Relaxed structures: P-3m1 CaI2(0001) on P-3m1 Mg3Sb2(0001)

1 cell of CaI2(0001) on 1 of Mg3Sb2(0001), with [2-1-10] along [11-20]; the film is strained by +1.9% and +1.9% in the plane and −2.0% along its normal. The learned potential PET-MAD placed the film on the substrate, for up to three pairs of terminations. DFT then relaxed up to 6 Å on each side of the interface, with the rest of the substrate held and the rest of the film rigid, and the same atoms of each slab alone.

The interface (3 Ca, 6 I, 12 Mg and 8 Sb atoms), relaxed in r2SCAN+rVV10:
29
Lattice="4.5591 0 0 -2.2795 3.9483 0 0 0 60.48" pbc="T T F"
Mg 2.278 1.322 6.921
Sb -0.002 2.638 7.633
Mg 0.008 0.003 9.369
Sb 2.28 1.315 10.958
Mg 0 2.632 11.964
Mg 2.28 1.316 13.881
Sb 0 2.632 14.887
Mg 0 0 16.524
Sb 2.28 1.316 18.161
Mg 0 2.632 19.167
Mg 2.28 1.316 21.084
Sb 0 2.632 22.09
Mg 0 0 23.727
Sb 2.28 1.316 25.365
Mg 0 2.632 26.37
Mg 2.28 1.316 28.288
Sb -0.004 2.634 29.289
Mg 2.28 3.944 30.916
Sb 2.292 1.296 32.664
Mg 0.01 2.614 33.348
I -0.057 2.626 36.579
Ca 2.222 3.943 38.293
I 2.221 1.31 40.014
I -0.076 2.632 43.427
Ca 4.483 0 45.17
I 2.204 1.316 46.913
I -0.075 2.634 50.267
Ca 2.204 3.947 52.003
I 2.205 1.316 53.728

The strained slab of P-3m1 CaI2(0001) alone (3 Ca and 6 I atoms), relaxed in r2SCAN+rVV10:
9
Lattice="4.5591 0 0 -2.2795 3.9483 0 0 0 30.24" pbc="T T F"
I -0.077 2.631 6.547
Ca 2.202 3.946 8.29
I 2.202 1.314 10.033
I -0.077 2.631 13.392
Ca 2.202 3.946 15.135
I 2.202 1.314 16.878
I -0.076 2.633 20.232
Ca 2.203 3.946 21.968
I 2.204 1.315 23.693
